Relaxed surfaces of LiO2Al7N6 (P2/m)

Miller indices refer to the conventional cell with roughly a = 5.0 Å, b = 3.1 Å, c = 21.6 Å, beta = 90.3°. A slab's termination, or an adsorbate's site, needn't be the most stable one. Unless it was free, the lattice is the bulk crystal's, which may come from another functional.

A (001) slab (14 Al, 2 Li, 12 N and 4 O atoms), relaxed in r2SCAN:
32
Lattice="3.0929 0 0 0 5.0284 0 0 0 33.7376" pbc="T T F"
O 1.546 1.277 7.175
Li 1.546 4.383 7.18
Al 0 1.797 7.876
O 0 3.595 7.997
N 0 1.101 9.656
Al 0 4.243 9.682
Al 1.546 1.704 10.521
N 1.546 3.63 10.53
N 1.546 1.609 12.405
Al 1.546 3.532 12.412
Al 0 1.004 13.26
N 0 4.138 13.275
N 0 1.624 15.061
Al 0 3.518 15.076
Al 1.546 1.018 15.925
N 1.546 4.123 15.931
N 1.546 1.113 17.807
Al 1.546 4.218 17.813
Al 0 1.718 18.662
N 0 3.612 18.677
N 0 1.098 20.463
Al 0 4.232 20.478
Al 1.546 1.704 21.326
N 1.546 3.627 21.333
N 1.546 1.606 23.208
Al 1.546 3.532 23.217
Al 0 0.993 24.056
N 0 4.135 24.081
O 0 1.641 25.741
Al 0 3.439 25.861
Li 1.546 0.853 26.558
O 1.546 3.959 26.562

A (100) slab (42 Al, 6 Li, 36 N and 12 O atoms), relaxed in r2SCAN:
96
Lattice="3.0929 0 0 0 21.5138 0 0 0 27.4155" pbc="T T F"
Li 1.546 0.798 7.413
N 0 7.115 7.387
N 1.546 9.836 7.393
N 0 17.981 7.38
Al 1.546 11.552 7.543
Al 0 14.384 7.547
O 1.546 20.55 7.557
Al 0 3.533 7.699
Al 0 8.9 7.737
N 0 12.571 7.731
N 1.546 15.25 7.73
N 1.546 4.399 7.796
Al 1.546 6.355 7.814
Al 1.546 17.212 7.79
O 0 1.815 7.917
Al 0 19.722 7.896
Al 0 1.681 9.733
Al 0 12.564 9.715
Al 1.546 15.314 9.738
O 0 19.678 9.745
Al 1.546 4.471 9.81
N 0 8.944 9.76
N 1.546 17.102 9.822
N 1.546 6.263 9.856
O 1.546 0.993 10.205
N 0 3.505 10.23
N 1.546 11.698 10.173
N 0 14.368 10.191
Al 0 7.17 10.307
Al 1.546 9.776 10.254
Al 0 18.003 10.292
Li 1.546 20.569 10.299
Al 1.546 11.691 12.143
Al 0 14.388 12.137
Li 1.546 0.896 12.225
Al 0 3.563 12.165
N 0 7.192 12.248
N 1.546 9.849 12.234
N 0 18.006 12.216
O 1.546 20.524 12.402
N 1.546 4.441 12.695
N 0 12.584 12.685
N 1.546 15.254 12.674
O 0 1.901 12.772
Al 1.546 6.323 12.783
Al 0 8.985 12.801
Al 1.546 17.136 12.759
Al 0 19.764 12.849
Al 0 1.799 14.567
Al 0 12.577 14.615
Al 1.546 15.239 14.633
O 0 19.662 14.644
Al 1.546 4.426 14.657
N 1.546 6.308 14.742
N 0 8.978 14.731
N 1.546 17.121 14.721
O 1.546 1.038 15.014
N 0 3.556 15.2
N 1.546 11.713 15.182
N 0 14.371 15.168
Li 1.546 20.666 15.19
Al 0 7.174 15.278
Al 1.546 9.871 15.273
Al 0 18 15.251
Li 1.546 0.994 17.116
Al 0 3.559 17.123
Al 0 14.392 17.108
N 0 7.194 17.224
N 1.546 9.864 17.243
Al 1.546 11.786 17.162
N 0 18.057 17.186
O 1.546 20.569 17.21
N 1.546 4.46 17.593
N 1.546 15.3 17.56
Al 1.546 17.092 17.606
O 0 1.884 17.67
Al 1.546 6.248 17.677
Al 0 8.998 17.701
N 0 12.618 17.656
Al 0 19.881 17.682
Al 0 1.841 19.52
O 0 19.747 19.499
Al 1.546 4.35 19.625
Al 1.546 15.208 19.602
N 1.546 17.163 19.62
N 1.546 6.312 19.685
N 0 8.991 19.685
Al 0 12.663 19.679
Al 0 18.029 19.716
O 1.546 1.012 19.859
Al 0 7.178 19.869
Al 1.546 10.01 19.872
N 0 3.581 20.036
N 1.546 11.726 20.022
N 0 14.448 20.029
Li 1.546 20.764 20.003

A (011) slab (56 Al, 8 Li, 48 N and 16 O atoms), relaxed in r2SCAN with the first 48 atoms held:
128
Lattice="5.0284 0 0 -0.2075 21.734 0 0 0 26.1874" pbc="T T F"
Al 0.796 7.073 10.855
N 3.931 7.09 10.858
N 1.416 8.856 11.112
Al 3.31 8.872 11.114
O 3.723 20.502 11.224
Li 0.751 20.606 11.239
Li 4.07 0.688 11.5
O 1.098 0.792 11.515
Al 1.511 12.421 11.624
N 3.405 12.438 11.627
N 0.89 14.203 11.881
Al 4.025 14.221 11.883
Al 1.5 4.143 11.997
N 3.425 4.153 11.998
N 1.401 6.005 12.264
Al 3.326 6.014 12.265
Al 0.789 17.772 12.394
N 3.928 17.794 12.397
O 1.443 19.421 12.631
Al 3.224 19.535 12.647
Al 0.81 9.491 12.765
N 3.915 9.499 12.767
N 0.906 11.354 13.033
Al 4.011 11.362 13.034
Al 1.597 1.319 13.153
O 3.378 1.432 13.169
N 0.893 3.06 13.403
Al 4.032 3.082 13.406
Al 1.495 14.84 13.534
N 3.42 14.849 13.536
N 1.396 16.701 13.802
Al 3.321 16.711 13.803
Al 0.796 6.633 13.917
N 3.931 6.65 13.919
N 1.416 8.416 14.173
Al 3.31 8.432 14.176
O 3.723 20.062 14.285
Li 0.751 20.166 14.3
Li 4.07 0.248 14.561
O 1.098 0.352 14.576
Al 1.511 11.981 14.686
N 3.405 11.998 14.688
N 0.89 13.763 14.942
Al 4.025 13.78 14.944
Al 1.5 3.703 15.058
N 3.425 3.713 15.059
N 1.401 5.565 15.326
Al 3.326 5.573 15.327
O 3.369 2.365 6.912
Al 1.705 2.349 7.309
N 0.889 3.926 7.285
N 3.398 15.754 7.389
Al 4.167 3.791 7.464
Al 1.569 15.836 7.552
N 1.419 17.628 7.683
N 3.961 7.553 7.792
Al 3.262 17.516 7.821
Al 0.699 7.686 7.987
N 1.449 9.313 8.053
Al 3.217 9.148 8.2
Li 0.652 20.994 8.296
O 3.852 20.97 8.31
Li 4.057 0.991 8.391
O 1.152 1.215 8.479
N 3.385 12.874 8.57
Al 3.99 14.622 8.7
Al 1.631 12.949 8.762
N 0.868 14.625 8.759
Al 1.489 4.622 8.902
N 3.419 4.598 8.909
Al 3.346 6.473 9.148
N 1.412 6.461 9.17
Al 0.8 18.25 9.292
N 3.948 18.238 9.35
O 1.463 19.868 9.596
Al 3.246 20.007 9.566
N 3.926 9.949 9.693
Al 0.821 9.958 9.665
Al 3.996 11.829 9.922
N 0.889 11.804 9.966
Al 1.609 1.755 10.131
O 3.382 1.915 10.069
N 0.902 3.521 10.327
Al 4.042 3.534 10.369
Al 1.495 15.302 10.473
N 3.425 15.274 10.454
N 1.393 17.144 10.742
Al 3.328 17.143 10.736
Al 0.778 17.318 15.43
N 3.918 17.332 15.471
O 1.437 18.939 15.728
Al 3.21 19.098 15.669
N 3.913 9.044 15.841
Al 0.82 9.051 15.834
N 0.912 10.92 16.121
Al 4.011 10.896 16.091
Al 1.573 0.851 16.238
O 3.356 0.995 16.211
N 0.874 2.627 16.459
Al 4.019 2.616 16.513
Al 1.474 14.362 16.647
N 3.397 14.389 16.613
N 1.4 16.25 16.88
Al 3.322 16.231 16.888
Al 0.811 6.158 17.03
N 3.952 6.207 16.991
N 1.437 7.951 17.238
Al 3.322 7.963 17.296
O 3.664 19.632 17.324
Li 0.763 19.858 17.408
O 0.758 21.614 17.486
Li 3.958 21.592 17.503
N 3.381 11.563 17.814
Al 4.142 13.239 17.808
Al 1.474 11.573 17.87
Al 1.564 3.356 17.987
N 0.866 13.32 18.003
N 3.402 3.248 18.124
Al 3.265 5.046 18.238
Al 0.653 17.044 18.331
N 1.428 5.131 18.408
N 3.929 16.913 18.508
Al 3.112 18.491 18.49
Al 0.752 8.681 18.767
N 3.938 8.563 18.909
O 1.448 18.472 18.887
Al 4.085 10.361 19.026
N 0.884 10.443 19.186

A (014) slab (56 Al, 8 Li, 48 N and 16 O atoms), relaxed in r2SCAN:
128
Lattice="5.0284 0 0 -0.2075 24.8166 0 0 0 23.1231" pbc="T T F"
N 3.378 18.62 7.044
N 3.967 9.279 7.13
N 3.935 12.353 7.088
N 3.375 15.526 7.053
N 3.936 21.816 7.094
O 3.427 3.16 7.232
N 3.45 6.112 7.169
Al 1.604 18.603 7.227
Li 0.609 24.787 7.21
O 3.836 24.796 7.241
Al 0.685 9.261 7.341
Al 0.679 12.327 7.277
Al 1.629 15.52 7.259
Al 0.645 21.818 7.319
Al 1.677 6.072 7.352
Al 1.778 3 7.555
Al 3.976 17.092 7.811
Al 3.365 20.285 7.846
Al 3.35 10.835 7.889
Al 3.941 14.015 7.874
N 0.85 17.066 7.884
N 1.372 20.264 7.932
O 1.467 23.231 7.852
Al 3.269 23.343 7.888
N 0.923 4.548 8.033
Al 4.061 4.625 8.002
N 1.42 7.751 8.03
Al 3.412 7.773 7.962
N 1.448 10.818 7.964
N 0.904 14.009 7.957
Li 4.103 1.507 8.085
O 1.122 1.597 8.248
N 3.916 10.808 9.749
N 3.397 13.969 9.728
Al 1.484 17.043 9.705
N 3.405 17.042 9.675
Al 0.75 20.212 9.724
N 3.905 20.22 9.702
O 3.706 23.191 9.688
N 3.453 4.575 9.816
Al 0.8 7.723 9.838
N 3.947 7.736 9.806
Al 0.806 10.806 9.79
Al 1.517 13.963 9.755
Li 0.727 23.3 9.756
Al 1.53 4.566 9.897
Al 1.625 1.478 9.958
O 3.386 1.651 9.956
O 1.423 21.637 10.536
Al 3.992 12.458 10.638
N 0.874 15.525 10.612
Al 4.004 15.543 10.583
N 1.373 18.673 10.588
Al 3.31 18.695 10.56
Al 3.209 21.759 10.557
N 1.42 6.22 10.74
Al 3.359 6.225 10.725
N 1.426 9.292 10.687
Al 3.325 9.305 10.672
N 0.902 12.456 10.662
Li 3.862 24.787 10.722
N 0.915 3.052 10.762
Al 4.055 3.071 10.766
O 1.097 0.072 10.852
O 3.724 21.661 12.271
N 3.395 12.44 12.436
Al 1.462 15.508 12.399
N 3.401 15.513 12.383
Al 0.766 18.661 12.357
N 3.906 18.681 12.361
Li 0.752 21.763 12.401
N 3.448 3.06 12.535
Al 0.817 6.19 12.54
N 3.947 6.208 12.511
Al 0.829 9.275 12.485
N 3.919 9.277 12.461
Al 1.496 12.427 12.451
O 3.398 0.096 12.587
Al 1.51 3.038 12.563
Al 1.404 24.791 12.566
Al 3.291 17.166 13.226
O 1.435 20.082 13.167
Al 3.196 20.255 13.165
Al 4.015 10.927 13.333
N 0.874 13.997 13.317
Al 4.021 14.01 13.285
N 1.368 17.158 13.307
N 0.916 1.513 13.421
Al 4.071 1.521 13.399
N 1.416 4.691 13.448
Al 3.337 4.69 13.418
N 1.424 7.764 13.395
Al 3.304 7.77 13.368
N 0.905 10.925 13.374
Li 3.886 23.249 13.367
O 0.908 23.358 13.435
O 3.699 20.136 14.876
Li 0.718 20.226 15.038
N 3.401 13.982 15.093
Al 0.76 17.107 15.121
N 3.898 17.185 15.09
N 3.449 1.469 15.191
N 3.971 4.667 15.239
Al 0.88 7.718 15.249
N 3.917 7.723 15.166
Al 1.471 10.898 15.234
N 3.373 10.915 15.159
Al 1.409 13.96 15.161
Al 1.344 23.207 15.235
Al 1.456 1.448 15.277
Al 0.845 4.641 15.313
O 3.146 23.318 15.271
Al 3.043 18.733 15.568
Al 4.142 9.405 15.846
Al 4.136 12.472 15.782
Al 3.144 15.661 15.771
Al 3.968 24.731 15.804
Al 3.217 3.13 15.896
Al 3.192 6.212 15.864
O 1.394 18.572 15.891
O 0.777 21.753 15.882
Li 4.005 21.763 15.913
N 0.886 9.38 16.035
N 0.854 12.454 15.993
N 1.371 15.621 15.954
N 0.677 24.733 16.029
N 1.442 3.112 16.079
N 1.445 6.207 16.07

A (013) slab (56 Al, 8 Li, 48 N and 16 O atoms), relaxed in r2SCAN with the first 48 atoms held:
128
Lattice="5.0284 0 0 -0.2075 23.4286 0 0 0 25.7904" pbc="T T F"
Al 0.796 7.787 10.934
N 3.931 7.803 10.941
N 0.89 15.626 10.947
Al 4.025 15.642 10.954
Al 1.5 4.66 11.27
N 3.425 4.669 11.274
N 0.906 12.575 11.315
Al 4.011 12.582 11.318
Al 1.597 1.632 11.648
N 1.416 9.44 11.648
O 3.378 1.737 11.693
Al 3.31 9.456 11.654
N 1.401 6.387 12.015
Al 3.326 6.395 12.018
O 3.723 21.877 11.959
Li 0.751 21.974 12.001
N 0.893 3.247 12.345
Al 4.032 3.267 12.353
Al 0.789 18.936 12.375
N 3.928 18.957 12.384
Li 4.07 0.23 12.728
Al 1.495 15.808 12.71
N 3.42 15.816 12.713
O 1.098 0.327 12.769
O 1.443 20.467 13.035
Al 1.511 12.748 13.074
N 3.405 12.763 13.081
Al 3.224 20.572 13.08
Al 0.81 9.622 13.41
N 3.915 9.629 13.413
N 1.396 17.535 13.455
Al 3.321 17.544 13.458
Al 0.796 6.562 13.774
N 3.931 6.578 13.781
N 0.89 14.401 13.787
Al 4.025 14.417 13.794
Al 1.5 3.435 14.11
N 3.425 3.444 14.114
N 0.906 11.35 14.155
Al 4.011 11.357 14.159
Al 1.597 0.407 14.488
O 3.378 0.512 14.533
N 1.416 8.215 14.488
Al 3.31 8.231 14.494
Li 0.751 20.749 14.841
O 3.723 20.652 14.799
N 1.401 5.163 14.855
Al 3.326 5.17 14.858
N 3.395 18.337 7.03
Al 1.567 18.372 7.205
N 3.386 15.267 7.414
Al 1.639 15.289 7.618
N 3.938 12.122 7.772
N 1.412 20.068 7.796
Al 3.256 19.926 7.902
Al 0.682 12.12 7.954
Al 3.99 16.904 8.001
N 3.955 9.066 8.12
N 0.865 16.892 8.059
Al 0.673 9.081 8.316
Al 3.95 13.856 8.397
N 3.432 5.916 8.467
N 0.916 13.853 8.467
Al 1.656 5.906 8.62
Al 3.347 10.698 8.725
O 3.404 2.975 8.828
N 1.445 10.68 8.788
Al 1.743 2.855 9.107
N 1.404 7.635 9.142
Al 3.399 7.653 9.1
Li 0.621 23.103 9.253
O 3.826 23.107 9.265
N 0.897 4.447 9.441
Al 4.028 4.521 9.452
Al 0.792 20.224 9.514
N 3.942 20.2 9.569
Li 4.07 1.359 9.829
O 1.097 1.528 9.942
N 3.425 17.046 9.865
Al 1.496 17.069 9.886
N 3.413 13.987 10.246
O 1.453 21.706 10.228
Al 3.234 21.851 10.238
Al 1.533 13.989 10.259
Al 0.799 10.855 10.602
N 3.911 10.852 10.578
N 1.391 18.775 10.618
Al 3.326 18.777 10.614
N 0.899 2.032 15.168
Al 4.055 2.027 15.161
Al 0.773 17.697 15.182
N 3.917 17.7 15.228
Li 3.881 22.404 15.547
Al 1.474 14.538 15.583
N 3.394 14.57 15.558
O 0.901 22.522 15.551
O 1.436 19.176 15.883
Al 3.205 19.353 15.879
Al 1.472 11.531 16.013
N 3.378 11.544 15.968
Al 0.878 8.373 16.334
N 3.915 8.374 16.279
N 1.396 16.289 16.304
Al 3.318 16.274 16.305
Al 4.142 13.164 16.418
N 0.866 13.176 16.615
Al 0.836 5.324 16.714
N 3.962 5.343 16.658
Al 4.146 10.109 16.8
N 3.429 2.176 16.944
Al 1.436 2.171 17.02
N 0.89 10.104 16.97
Al 3.185 6.943 17.124
N 1.438 6.958 17.312
Al 1.322 22.576 17.36
O 3.124 22.671 17.413
Al 3.201 3.894 17.484
O 3.647 19.396 17.616
N 1.428 3.902 17.662
Li 0.76 19.57 17.715
Al 4.154 0.715 17.752
Al 0.645 16.648 17.917
N 0.862 0.753 17.965
N 3.922 16.473 18.05
O 0.739 21.227 18.197
Li 3.967 21.206 18.281
Al 3.101 17.999 18.453
O 1.44 17.868 18.839

A (012) slab (56 Al, 8 Li, 48 N and 16 O atoms), relaxed in r2SCAN:
128
Lattice="5.0284 0 0 -0.2075 22.3845 0 0 0 26.4582" pbc="T T F"
N 3.397 16.863 6.961
Al 1.568 16.919 7.131
N 1.419 18.673 7.53
O 3.385 2.814 7.72
N 3.383 13.834 7.728
Al 3.262 18.541 7.655
Al 1.633 13.88 7.928
Al 1.722 2.743 8.116
N 0.864 15.539 8.143
Al 3.987 15.541 8.082
N 0.901 4.303 8.339
Al 4.178 4.142 8.49
N 3.938 10.722 8.536
Al 0.683 10.749 8.721
Li 0.669 21.925 8.671
O 3.872 21.896 8.712
Al 3.944 12.538 8.871
N 0.911 12.551 8.943
Li 4.067 1.242 9.001
O 1.172 1.447 9.107
Al 0.801 19.055 9.211
N 3.959 7.713 9.322
N 3.949 19.035 9.276
Al 0.682 7.766 9.54
N 1.444 9.434 9.744
Al 3.349 9.429 9.669
O 1.473 20.599 9.778
Al 3.256 20.745 9.788
N 3.415 15.939 9.904
Al 1.488 15.961 9.932
Al 1.504 4.72 10.048
N 3.425 4.691 10.045
Al 3.352 6.516 10.543
N 1.389 17.741 10.471
Al 3.323 17.738 10.473
N 1.432 6.495 10.595
Al 1.52 12.934 10.706
N 3.402 12.929 10.683
Al 1.622 1.731 10.825
O 3.395 1.887 10.793
N 0.881 14.66 11.149
Al 4.008 14.673 11.133
N 0.911 3.44 11.295
Al 4.053 3.443 11.336
N 3.916 9.84 11.486
Al 0.809 9.856 11.529
O 3.733 20.972 11.522
Li 0.739 21.077 11.502
N 0.903 11.677 11.948
Al 3.992 11.669 11.927
Li 4.085 0.442 11.992
O 1.103 0.576 12.043
Al 0.777 18.121 12.188
N 3.919 18.122 12.212
Al 0.802 6.866 12.342
N 3.941 6.87 12.307
O 1.433 19.689 12.717
Al 3.211 19.809 12.726
N 1.423 8.609 12.777
Al 3.323 8.614 12.762
Al 1.482 15.047 12.885
N 3.408 15.048 12.882
Al 1.512 3.826 13.037
N 3.435 3.838 13.034
N 1.385 16.837 13.425
Al 3.309 16.849 13.421
N 1.413 5.627 13.577
Al 3.339 5.628 13.573
Al 1.61 0.867 13.732
O 3.388 0.986 13.741
Al 1.498 12.061 13.696
N 3.398 12.066 13.681
Al 4.019 13.809 14.116
N 0.902 2.553 14.246
N 0.88 13.805 14.151
Al 4.044 2.555 14.27
O 3.718 20.099 14.415
Al 0.829 9.006 14.531
N 3.918 8.998 14.51
Li 0.736 20.233 14.466
Al 4.012 10.819 14.929
O 0.88 22.088 14.937
N 0.905 10.835 14.972
Li 3.875 21.983 14.957
Al 0.768 17.232 15.123
N 3.91 17.235 15.163
Al 0.813 6.002 15.325
N 3.94 6.015 15.309
Al 3.199 18.944 15.634
O 1.426 18.788 15.665
N 1.419 7.747 15.775
Al 3.301 7.741 15.752
Al 1.469 14.159 15.915
N 3.389 14.18 15.864
Al 1.497 2.937 15.985
N 3.432 2.934 15.987
N 1.396 15.985 16.413
Al 3.316 15.955 16.41
Al 3.333 4.714 16.526
N 1.406 4.736 16.554
O 3.348 0.076 16.68
N 3.377 11.241 16.714
Al 1.358 22.315 16.67
Al 1.472 11.246 16.789
Al 4.139 12.909 16.918
N 0.862 12.962 17.137
N 0.872 1.641 17.182
Al 4.02 1.62 17.247
O 3.649 19.228 17.351
N 3.91 8.124 17.515
Li 0.754 19.433 17.458
Al 0.877 8.137 17.587
Al 4.138 9.926 17.737
O 0.742 21.164 17.746
Li 3.945 21.135 17.787
N 0.883 9.953 17.923
Al 0.643 16.533 17.968
N 3.92 16.372 18.119
N 3.957 5.136 18.315
Al 3.099 17.932 18.342
Al 0.834 5.134 18.376
Al 3.188 6.795 18.53
N 1.438 6.841 18.73
O 1.436 17.861 18.738
Al 1.559 2.134 18.803
N 3.402 2.002 18.928
Al 3.253 3.756 19.327
N 1.424 3.812 19.497

A (011) slab (56 Al, 8 Li, 48 N and 16 O atoms), relaxed in r2SCAN with the first 48 atoms held:
128
Lattice="5.0284 0 0 -0.2075 21.734 0 0 0 26.1923" pbc="T T F"
Al 1.511 12.421 10.86
N 3.405 12.438 10.863
N 0.89 14.203 11.117
Al 4.025 14.221 11.119
Al 1.5 4.143 11.233
N 3.425 4.153 11.234
N 1.401 6.005 11.5
Al 3.326 6.014 11.501
Al 0.789 17.772 11.63
N 3.928 17.794 11.633
O 1.443 19.421 11.867
Al 3.224 19.535 11.883
Al 0.81 9.491 12.001
N 3.915 9.499 12.003
N 0.906 11.354 12.269
Al 4.011 11.362 12.27
Al 1.597 1.319 12.389
O 3.378 1.432 12.405
N 0.893 3.06 12.639
Al 4.032 3.082 12.642
Al 1.495 14.84 12.77
N 3.42 14.849 12.772
N 1.396 16.701 13.038
Al 3.321 16.711 13.039
Al 0.796 6.633 13.153
N 3.931 6.65 13.155
N 1.416 8.416 13.409
Al 3.31 8.432 13.412
O 3.723 20.062 13.521
Li 0.751 20.166 13.536
Li 4.07 0.248 13.797
O 1.098 0.352 13.812
Al 1.511 11.981 13.922
N 3.405 11.998 13.924
N 0.89 13.763 14.178
Al 4.025 13.78 14.18
Al 1.5 3.703 14.294
N 3.425 3.713 14.295
N 1.401 5.565 14.562
Al 3.326 5.573 14.563
Al 0.789 17.332 14.691
N 3.928 17.354 14.694
O 1.443 18.981 14.928
Al 3.224 19.095 14.944
Al 0.81 9.051 15.063
N 3.915 9.059 15.064
N 0.906 10.914 15.331
Al 4.011 10.922 15.332
N 3.958 7.577 7.012
Al 0.691 7.689 7.202
N 1.442 9.32 7.287
Al 3.207 9.141 7.433
Li 0.687 21.2 7.448
O 3.873 21.036 7.603
Li 4.128 1.096 7.723
O 0.974 1.246 7.832
N 3.372 12.907 7.805
Al 1.604 13.023 7.99
N 0.856 14.652 8.063
N 3.399 4.6 8.199
Al 4.115 14.5 8.205
Al 3.381 6.416 8.324
Al 1.611 4.605 8.36
N 1.382 6.453 8.379
N 3.958 18.217 8.607
O 1.493 19.828 8.731
Al 0.674 18.325 8.788
Al 3.288 19.95 8.753
Al 0.819 9.964 8.886
N 3.918 9.96 8.928
Al 3.993 11.815 9.146
N 0.895 11.812 9.192
Al 1.579 1.742 9.322
O 3.346 1.899 9.399
Al 4.021 3.516 9.522
N 0.869 3.524 9.615
Al 1.483 15.31 9.66
N 3.407 15.291 9.712
Al 3.333 17.174 9.922
N 1.412 17.143 9.99
Al 0.786 7.077 10.078
N 3.921 7.094 10.081
N 1.409 8.874 10.345
Al 3.309 8.864 10.338
Li 0.745 20.671 10.393
O 3.718 20.48 10.499
Li 4.072 0.657 10.637
O 1.08 0.803 10.806
Al 1.606 0.906 15.384
O 3.385 1 15.538
N 0.905 2.621 15.744
Al 4.051 2.655 15.673
Al 1.482 14.396 15.827
N 3.419 14.396 15.861
Al 3.323 16.239 16.07
N 1.393 16.282 16.148
N 3.957 6.201 16.235
Al 0.82 6.166 16.253
N 1.437 7.955 16.488
Al 3.328 7.993 16.517
O 3.748 19.642 16.563
Li 0.742 19.696 16.564
Li 3.917 21.498 16.796
O 0.909 21.587 16.781
Al 1.491 11.512 17.029
N 3.381 11.555 17.011
N 0.866 13.307 17.253
Al 4.008 13.317 17.306
N 3.442 3.234 17.429
Al 3.218 5.079 17.443
Al 1.443 3.289 17.456
N 1.43 5.109 17.626
N 3.94 16.949 17.823
Al 3.125 18.577 17.767
Al 0.805 16.896 17.854
Al 0.749 8.712 18.003
O 1.437 18.58 18.012
N 3.94 8.584 18.143
Al 1.691 0.573 18.249
Al 4.07 10.393 18.248
N 0.878 10.481 18.416
Al 4.17 1.999 18.535
O 3.377 0.452 18.572
N 0.889 2.065 18.762
Al 1.55 14.048 18.771
N 3.392 13.94 18.919
Al 3.24 15.734 19.041
N 1.409 15.818 19.195

A (010) slab (56 Al, 8 Li, 48 N and 16 O atoms), relaxed in r2SCAN with the first 64 atoms held:
128
Lattice="5.0284 0 0 -0.2075 21.5128 0 0 0 24.8853" pbc="T T F"
Li 4.07 0.918 10.123
O 1.098 1.023 10.123
Al 1.5 4.408 10.123
N 3.425 4.418 10.123
N 1.401 6.289 10.123
Al 3.326 6.298 10.123
Al 0.81 9.811 10.123
N 3.915 9.819 10.123
N 0.906 11.694 10.123
Al 4.011 11.701 10.123
Al 1.495 15.215 10.123
N 3.42 15.224 10.123
N 1.396 17.095 10.123
Al 3.321 17.105 10.123
O 3.723 20.49 10.123
Li 0.751 20.595 10.123
Al 1.597 1.777 11.669
O 3.378 1.892 11.669
N 0.893 3.536 11.669
Al 4.032 3.558 11.669
Al 0.796 7.146 11.669
N 3.931 7.163 11.669
N 1.416 8.947 11.669
Al 3.31 8.964 11.669
Al 1.511 12.549 11.669
N 3.405 12.566 11.669
N 0.89 14.35 11.669
Al 4.025 14.367 11.669
Al 0.789 17.955 11.669
N 3.928 17.977 11.669
O 1.443 19.621 11.669
Al 3.224 19.736 11.669
Li 4.07 0.918 13.216
O 1.098 1.023 13.216
Al 1.5 4.408 13.216
N 3.425 4.418 13.216
N 1.401 6.289 13.216
Al 3.326 6.298 13.216
Al 0.81 9.811 13.216
N 3.915 9.819 13.216
N 0.906 11.694 13.216
Al 4.011 11.701 13.216
Al 1.495 15.215 13.216
N 3.42 15.224 13.216
N 1.396 17.095 13.216
Al 3.321 17.105 13.216
O 3.723 20.49 13.216
Li 0.751 20.595 13.216
Al 1.597 1.777 14.762
O 3.378 1.892 14.762
N 0.893 3.536 14.762
Al 4.032 3.558 14.762
Al 0.796 7.146 14.762
N 3.931 7.163 14.762
N 1.416 8.947 14.762
Al 3.31 8.964 14.762
Al 1.511 12.549 14.762
N 3.405 12.566 14.762
N 0.89 14.35 14.762
Al 4.025 14.367 14.762
Al 0.789 17.955 14.762
N 3.928 17.977 14.762
O 1.443 19.621 14.762
Al 3.224 19.736 14.762
N 3.405 4.413 7.032
N 1.426 6.304 7.018
N 3.936 9.809 7.018
N 0.885 11.703 7.018
N 3.395 15.209 7.018
N 1.416 17.1 7.032
Li 4.128 0.827 7.066
Li 0.693 20.686 7.066
O 0.972 0.999 7.152
Al 1.568 4.48 7.174
Al 3.262 6.201 7.171
Al 0.745 9.897 7.164
Al 4.076 11.616 7.164
Al 1.559 15.312 7.171
Al 3.253 17.033 7.174
O 3.849 20.513 7.152
Al 1.584 1.743 8.542
Al 4.027 3.524 8.51
Al 0.807 7.131 8.515
Al 3.32 8.966 8.516
Al 1.5 12.547 8.516
Al 4.014 14.382 8.515
Al 0.794 17.989 8.51
Al 3.237 19.77 8.542
O 3.356 1.901 8.607
N 0.878 3.549 8.591
N 3.948 7.18 8.576
N 1.432 8.94 8.574
N 3.389 12.573 8.574
N 0.873 14.333 8.576
N 3.943 17.964 8.591
O 1.465 19.612 8.607
Li 4.078 0.897 16.28
O 1.113 0.978 16.299
Al 1.473 4.424 16.34
N 1.407 6.278 16.346
N 3.926 9.814 16.342
N 0.895 11.698 16.342
N 3.414 15.235 16.346
Al 3.348 17.089 16.34
O 3.708 20.535 16.299
Li 0.743 20.616 16.28
N 3.403 4.39 16.352
Al 3.34 6.297 16.353
Al 0.83 9.823 16.354
Al 3.991 11.69 16.354
Al 1.481 15.216 16.353
N 1.418 17.123 16.352
Al 1.664 1.921 17.658
Al 4.143 3.405 17.675
Al 0.694 7.326 17.684
Al 3.213 8.79 17.687
Al 1.608 12.723 17.687
Al 4.127 14.187 17.684
Al 0.678 18.108 17.675
Al 3.157 19.592 17.658
N 0.87 3.494 17.856
N 3.957 7.154 17.865
N 1.446 8.942 17.862
N 3.375 12.57 17.862
N 0.864 14.359 17.865
N 3.951 18.018 17.856
O 3.361 1.87 17.951
O 1.46 19.643 17.951
